Relaxed crystal structures

Be3SiSb2Te2 (P-4m2), relaxed in r2SCAN+rVV10:
{"group": "P-4m2", "cell": {"a": 4.054, "c": 11.385}, "sites": [["Si", "1a", 0, 0, 0], ["Sb", "2g", 0, 0.5, 0.1394], ["Be", "2f", 0.5, 0.5, 0.2552], ["Te", "2g", 0, 0.5, 0.622], ["Be", "1d", 0, 0, 0.5]]}

Be5Sb2SiTe4 (P-4m2), relaxed in r2SCAN+rVV10:
{"group": "P-4m2", "cell": {"a": 4.032, "c": 17.026}, "sites": [["Si", "1a", 0, 0, 0], ["Sb", "2g", 0, 0.5, 0.0935], ["Be", "2f", 0.5, 0.5, 0.1716], ["Te", "2g", 0, 0.5, 0.746], ["Be", "2e", 0, 0, 0.336], ["Te", "2g", 0, 0.5, 0.418], ["Be", "1c", 0.5, 0.5, 0.5]]}

Be5Sb2SiTe4 (P-4m2), relaxed in HSEsol:
{"group": "P-4m2", "cell": {"a": 4.003, "c": 16.911}, "sites": [["Si", "1a", 0, 0, 0], ["Sb", "2g", 0, 0.5, 0.0935], ["Be", "2f", 0.5, 0.5, 0.1718], ["Te", "2g", 0, 0.5, 0.746], ["Be", "2e", 0, 0, 0.3361], ["Te", "2g", 0, 0.5, 0.418], ["Be", "1c", 0.5, 0.5, 0.5]]}

Be9Sb2SiTe8 (P-4m2), relaxed in r2SCAN+rVV10:
{"group": "P-4m2", "cell": {"a": 4.014, "c": 28.293}, "sites": [["Si", "1a", 0, 0, 0], ["Sb", "2g", 0, 0.5, 0.0564], ["Be", "2f", 0.5, 0.5, 0.1036], ["Te", "2g", 0, 0.5, 0.8467], ["Be", "2e", 0, 0, 0.2029], ["Te", "2g", 0, 0.5, 0.2524], ["Be", "2f", 0.5, 0.5, 0.3019], ["Te", "2g", 0, 0.5, 0.6486], ["Be", "2e", 0, 0, 0.4009], ["Te", "2g", 0, 0.5, 0.4505], ["Be", "1c", 0.5, 0.5, 0.5]]}

Be4AlSbTe4 (R3m), relaxed in r2SCAN+rVV10:
{"group": "R3m", "cell": {"a": 4.076, "c": 49.792}, "sites": [["Al", "3a", 0, 0, 0], ["Te", "3a", 0, 0, 0.054], ["Be", "3a", 0, 0, 0.1993], ["Te", "3a", 0, 0, 0.2481], ["Be", "3a", 0, 0, 0.4032], ["Te", "3a", 0, 0, 0.452], ["Be", "3a", 0, 0, 0.5973], ["Sb", "3a", 0, 0, 0.6465], ["Be", "3a", 0, 0, 0.8013], ["Te", "3a", 0, 0, 0.85]]}

Be9Sb2SiTe8 (P-4m2), relaxed in r2SCAN+rVV10:
{"group": "P-4m2", "cell": {"a": 8.029, "c": 28.291}, "sites": [["Sb", "4h", 0.2646, 0.2646, 0], ["Si", "4j", 0.2491, 0, 0.0501], ["Be", "4k", 0.2476, 0.5, 0.0541], ["Sb", "2e", 0, 0, 0.107], ["Sb", "2g", 0, 0.5, 0.8932], ["Te", "2g", 0, 0.5, 0.1033], ["Te", "2f", 0.5, 0.5, 0.103], ["Be", "4j", 0.2558, 0, 0.8468], ["Be", "4k", 0.2557, 0.5, 0.8468], ["Te", "8l", 0.25, 0.2513, 0.2029], ["Be", "4j", 0.2501, 0, 0.2521], ["Be", "4k", 0.2501, 0.5, 0.2528], ["Te", "2e", 0, 0, 0.3017], ["Te", "2f", 0.5, 0.5, 0.3022], ["Te", "2g", 0, 0.5, 0.3022], ["Te", "2g", 0, 0.5, 0.6983], ["Be", "4j", 0.2496, 0, 0.6485], ["Be", "4k", 0.2496, 0.5, 0.6485], ["Te", "8l", 0.25, 0.2497, 0.401], ["Be", "4j", 0.25, 0, 0.4505], ["Be", "4k", 0.25, 0.5, 0.4504], ["Te", "1d", 0, 0, 0.5], ["Te", "1c", 0.5, 0.5, 0.5], ["Te", "2g", 0, 0.5, 0.4999]]}

Be9Sb2SiTe8 (Pmm2), relaxed in r2SCAN+rVV10:
{"group": "Pmm2", "cell": {"a": 4.03, "b": 4.016, "c": 28.265}, "sites": [["Sb", "1a", 0, 0, 0], ["Sb", "1b", 0, 0.5, 0.0684], ["Be", "1d", 0.5, 0.5, 0.1144], ["Te", "1c", 0.5, 0, 0.1643], ["Be", "1a", 0, 0, 0.214], ["Te", "1b", 0, 0.5, 0.2633], ["Be", "1d", 0.5, 0.5, 0.313], ["Te", "1c", 0.5, 0, 0.3623], ["Be", "1a", 0, 0, 0.4119], ["Te", "1b", 0, 0.5, 0.4612], ["Be", "1d", 0.5, 0.5, 0.5109], ["Te", "1c", 0.5, 0, 0.5602], ["Be", "1a", 0, 0, 0.6099], ["Te", "1b", 0, 0.5, 0.6592], ["Be", "1d", 0.5, 0.5, 0.7089], ["Te", "1c", 0.5, 0, 0.7582], ["Be", "1a", 0, 0, 0.8078], ["Te", "1b", 0, 0.5, 0.8571], ["Be", "1d", 0.5, 0.5, 0.9079], ["Si", "1c", 0.5, 0, 0.9431]]}
